Relaxed structures: Pa-3 PtP2(100) on P3121 Te(10-10)

3 cells of PtP2(100) on 4 of Te(10-10), with [010] along [0001]; the film is strained by +4.2% and +4.2% in the plane and −1.2% along its normal. The learned potential PET-MAD placed the film on the substrate, for up to three pairs of terminations. DFT then relaxed up to 6 Å on each side of the interface, with the rest of the substrate held and the rest of the film rigid, and the same atoms of each slab alone.

The interface (96 P, 48 Pt and 72 Te atoms), relaxed in r2SCAN+rVV10:
216
Lattice="0 5.9503 0 -17.8663 0 0 0 0 57.6" pbc="T T F"
Te -15.118 5.838 6.788
Te -10.651 5.838 6.788
Te -6.184 5.838 6.788
Te -1.718 5.838 6.788
Te -16.798 1.902 7.701
Te -12.331 1.902 7.701
Te -7.864 1.902 7.701
Te -3.398 1.902 7.701
Te -15.049 3.876 8.813
Te -10.583 3.876 8.813
Te -6.116 3.876 8.813
Te -1.65 3.876 8.813
Te -17.294 5.936 10.709
Te -12.827 5.936 10.709
Te -8.361 5.936 10.709
Te -3.894 5.936 10.709
Te -14.585 1.983 11.722
Te -10.118 1.983 11.722
Te -5.651 1.983 11.722
Te -1.185 1.983 11.722
Te -17.274 3.967 12.748
Te -12.807 3.967 12.748
Te -8.341 3.967 12.748
Te -3.874 3.967 12.748
Te -15.041 0 14.564
Te -10.574 0 14.564
Te -6.107 0 14.564
Te -1.641 0 14.564
Te -16.818 1.983 15.59
Te -12.351 1.983 15.59
Te -7.885 1.983 15.59
Te -3.418 1.983 15.59
Te -15.041 3.967 16.616
Te -10.574 3.967 16.616
Te -6.107 3.967 16.616
Te -1.641 3.967 16.616
Te -17.274 0 18.432
Te -12.807 0 18.432
Te -8.341 0 18.432
Te -3.874 0 18.432
Te -14.585 1.983 19.458
Te -10.118 1.983 19.458
Te -5.651 1.983 19.458
Te -1.185 1.983 19.458
Te -17.274 3.967 20.484
Te -12.807 3.967 20.484
Te -8.341 3.967 20.484
Te -3.874 3.967 20.484
Te -15.041 0 22.3
Te -10.574 0 22.3
Te -6.107 0 22.3
Te -1.641 0 22.3
Te -16.818 1.983 23.326
Te -12.351 1.983 23.326
Te -7.885 1.983 23.326
Te -3.418 1.983 23.326
Te -15.056 3.971 24.322
Te -10.644 4.015 24.342
Te -6.075 3.959 24.338
Te -1.634 3.969 24.422
Te -8.19 0.392 26.031
Te -17.335 0.041 26.239
Te -3.806 0.083 26.246
Te -1.203 1.948 27.422
Te -10.774 1.423 27.524
Te -13.8 5.133 27.657
Te -5.651 1.534 27.812
Te -7.894 4.187 27.912
Te -13.687 2.14 27.968
Te -16.843 3.709 28.045
Te -10.82 4.391 27.977
Te -3.656 4.088 28.314
P -16.37 1.083 29.928
P -1.516 5.444 29.988
P -10.28 1.123 30.087
P -4.37 1.084 30.065
P -13.373 5.437 30.147
P -7.331 5.471 30.057
Pt -14.091 1.737 30.637
Pt -8.042 1.779 30.61
Pt -17.111 4.737 30.588
Pt -11.066 4.79 30.628
Pt -5.054 4.776 30.632
Pt -2.152 1.73 30.678
P -17.703 2.369 31.148
P -5.764 2.44 31.149
P -11.718 2.466 31.146
P -14.768 4.04 31.154
P -8.709 4.076 31.153
P -2.755 4.079 31.228
P -14.714 1.11 32.824
P -8.742 1.071 32.825
P -2.798 1.086 32.841
P -17.684 5.393 32.789
P -11.704 5.401 32.839
P -5.758 5.392 32.829
Pt -17.025 1.757 33.4
Pt -11.05 1.758 33.405
Pt -5.107 1.754 33.413
Pt -14.048 4.74 33.393
Pt -8.081 4.726 33.415
Pt -2.127 4.732 33.434
P -13.384 2.429 34.009
P -7.426 2.404 34.011
P -1.466 2.416 34.013
P -16.365 4.069 33.997
P -10.388 4.064 34.017
P -4.441 4.06 34.019
P -16.362 1.102 35.622
P -10.406 1.102 35.622
P -4.451 1.102 35.622
P -13.388 5.388 35.627
P -7.433 5.388 35.627
P -1.477 5.388 35.627
Pt -14.038 1.757 36.234
Pt -8.083 1.757 36.234
Pt -2.127 1.757 36.234
Pt -17.017 4.732 36.232
Pt -11.062 4.732 36.232
Pt -5.106 4.732 36.232
P -17.67 2.408 36.838
P -11.714 2.408 36.838
P -5.759 2.408 36.838
P -14.694 4.076 36.843
P -8.739 4.076 36.843
P -2.783 4.076 36.843
P -14.692 1.1 38.448
P -8.736 1.1 38.448
P -2.781 1.1 38.448
P -17.674 5.385 38.445
P -11.718 5.385 38.445
P -5.763 5.385 38.445
Pt -17.019 1.757 39.052
Pt -11.063 1.757 39.052
Pt -5.108 1.757 39.052
Pt -14.038 4.731 39.055
Pt -8.083 4.731 39.055
Pt -2.128 4.731 39.055
P -13.386 2.413 39.66
P -7.431 2.413 39.66
P -1.475 2.413 39.66
P -16.366 4.082 39.658
P -10.41 4.082 39.658
P -4.455 4.082 39.658
P -16.362 1.102 41.263
P -10.406 1.102 41.263
P -4.451 1.102 41.263
P -13.388 5.388 41.268
P -7.433 5.388 41.268
P -1.477 5.388 41.268
Pt -14.038 1.757 41.875
Pt -8.083 1.757 41.875
Pt -2.127 1.757 41.875
Pt -17.017 4.732 41.873
Pt -11.062 4.732 41.873
Pt -5.106 4.732 41.873
P -17.67 2.408 42.48
P -11.714 2.408 42.48
P -5.759 2.408 42.48
P -14.694 4.076 42.485
P -8.739 4.076 42.485
P -2.783 4.076 42.485
P -14.692 1.1 44.089
P -8.736 1.1 44.089
P -2.781 1.1 44.089
P -17.674 5.385 44.086
P -11.718 5.385 44.086
P -5.763 5.385 44.086
Pt -17.019 1.757 44.693
Pt -11.063 1.757 44.693
Pt -5.108 1.757 44.693
Pt -14.038 4.731 44.696
Pt -8.083 4.731 44.696
Pt -2.128 4.731 44.696
P -13.386 2.413 45.301
P -7.431 2.413 45.301
P -1.475 2.413 45.301
P -16.366 4.082 45.299
P -10.41 4.082 45.299
P -4.455 4.082 45.299
P -16.345 1.089 46.912
P -10.39 1.089 46.912
P -4.435 1.089 46.912
P -13.368 5.405 46.914
P -7.413 5.405 46.914
P -1.457 5.405 46.914
Pt -14.037 1.753 47.499
Pt -8.082 1.753 47.499
Pt -2.127 1.753 47.499
Pt -17.016 4.742 47.498
Pt -11.06 4.742 47.498
Pt -5.105 4.742 47.498
P -17.684 2.429 48.056
P -11.729 2.429 48.056
P -5.773 2.429 48.056
P -14.706 4.064 48.058
P -8.75 4.064 48.058
P -2.795 4.064 48.058
P -14.67 1.081 49.847
P -8.715 1.081 49.847
P -2.76 1.081 49.847
P -17.646 5.414 49.848
P -11.69 5.414 49.848
P -5.735 5.414 49.848
Pt -16.997 1.829 50.192
Pt -11.041 1.829 50.192
Pt -5.086 1.829 50.192
Pt -14.015 4.666 50.196
Pt -8.059 4.666 50.196
Pt -2.104 4.666 50.196
P -13.226 2.513 50.79
P -7.271 2.513 50.79
P -1.316 2.513 50.79
P -16.204 3.981 50.792
P -10.249 3.981 50.792
P -4.293 3.981 50.792

The strained slab of Pa-3 PtP2(100) alone (96 P and 48 Pt atoms), relaxed in r2SCAN+rVV10:
144
Lattice="0 5.9503 0 -17.8663 0 0 0 0 34.56" pbc="T T F"
P -16.063 1.006 6.941
P -10.108 1.006 6.941
P -4.152 1.006 6.941
P -13.085 5.495 6.941
P -7.129 5.495 6.941
P -1.174 5.495 6.942
Pt -13.883 1.7 7.583
Pt -7.928 1.7 7.583
Pt -1.973 1.701 7.583
Pt -16.86 4.8 7.582
Pt -10.905 4.8 7.582
Pt -4.949 4.8 7.582
P -17.51 2.427 7.922
P -11.555 2.427 7.922
P -5.599 2.428 7.922
P -14.532 4.074 7.922
P -8.576 4.074 7.922
P -2.621 4.074 7.922
P -14.678 1.093 9.649
P -8.723 1.093 9.648
P -2.767 1.093 9.648
P -17.655 5.407 9.648
P -11.7 5.407 9.648
P -5.744 5.407 9.648
Pt -16.984 1.778 10.224
Pt -11.028 1.778 10.224
Pt -5.073 1.778 10.224
Pt -14.006 4.723 10.225
Pt -8.051 4.723 10.225
Pt -2.095 4.723 10.225
P -13.347 2.431 10.817
P -7.391 2.431 10.817
P -1.436 2.431 10.817
P -16.323 4.07 10.817
P -10.368 4.07 10.817
P -4.412 4.07 10.817
P -16.345 1.106 12.44
P -10.389 1.106 12.44
P -4.434 1.106 12.44
P -13.371 5.392 12.444
P -7.416 5.392 12.444
P -1.46 5.392 12.444
Pt -17 4.737 13.05
Pt -11.044 4.737 13.05
Pt -5.089 4.737 13.05
Pt -14.021 1.762 13.052
Pt -8.066 1.762 13.052
Pt -2.11 1.762 13.052
P -17.653 2.413 13.656
P -11.697 2.413 13.656
P -5.742 2.413 13.656
P -14.677 4.081 13.661
P -8.722 4.081 13.661
P -2.766 4.081 13.661
P -14.675 1.105 15.265
P -8.72 1.105 15.265
P -2.764 1.105 15.265
P -17.656 5.39 15.263
P -11.701 5.39 15.263
P -5.746 5.39 15.263
Pt -17.002 1.762 15.869
Pt -11.046 1.762 15.869
Pt -5.091 1.762 15.869
Pt -14.021 4.736 15.873
Pt -8.066 4.736 15.873
Pt -2.111 4.736 15.873
P -13.369 2.418 16.478
P -7.414 2.418 16.478
P -1.458 2.418 16.478
P -16.349 4.087 16.475
P -10.393 4.087 16.475
P -4.438 4.087 16.475
P -16.345 1.106 18.081
P -10.389 1.106 18.081
P -4.434 1.106 18.081
P -13.371 5.392 18.086
P -7.416 5.392 18.086
P -1.46 5.392 18.086
Pt -14.021 1.762 18.693
Pt -8.066 1.762 18.693
Pt -2.11 1.762 18.693
Pt -17 4.737 18.691
Pt -11.044 4.737 18.691
Pt -5.089 4.737 18.691
P -17.653 2.413 19.297
P -11.697 2.413 19.297
P -5.742 2.413 19.297
P -14.677 4.081 19.302
P -8.722 4.081 19.302
P -2.766 4.081 19.302
P -14.675 1.105 20.907
P -8.72 1.105 20.907
P -2.764 1.105 20.907
P -17.656 5.39 20.904
P -11.701 5.39 20.904
P -5.746 5.39 20.904
Pt -17.002 1.762 21.51
Pt -11.046 1.762 21.51
Pt -5.091 1.762 21.51
Pt -14.021 4.736 21.514
Pt -8.066 4.736 21.514
Pt -2.111 4.736 21.514
P -13.369 2.418 22.119
P -7.414 2.418 22.119
P -1.458 2.418 22.119
P -16.349 4.087 22.117
P -10.393 4.087 22.117
P -4.438 4.087 22.117
P -16.328 1.094 23.73
P -10.373 1.094 23.73
P -4.418 1.094 23.73
P -13.351 5.409 23.732
P -7.396 5.409 23.732
P -1.44 5.409 23.732
Pt -14.02 1.758 24.316
Pt -8.065 1.758 24.316
Pt -2.11 1.758 24.316
Pt -16.999 4.746 24.315
Pt -11.043 4.746 24.315
Pt -5.088 4.746 24.315
P -17.667 2.434 24.874
P -11.711 2.434 24.874
P -5.756 2.434 24.874
P -14.689 4.068 24.876
P -8.733 4.068 24.876
P -2.778 4.068 24.876
P -14.653 1.085 26.664
P -8.698 1.085 26.664
P -2.743 1.085 26.664
P -17.629 5.418 26.665
P -11.673 5.418 26.665
P -5.718 5.418 26.665
Pt -16.98 1.834 27.01
Pt -11.024 1.834 27.01
Pt -5.069 1.834 27.01
Pt -13.998 4.671 27.013
Pt -8.043 4.671 27.013
Pt -2.087 4.671 27.013
P -13.21 2.517 27.607
P -7.254 2.517 27.607
P -1.299 2.517 27.607
P -16.187 3.986 27.61
P -10.232 3.986 27.61
P -4.276 3.986 27.61
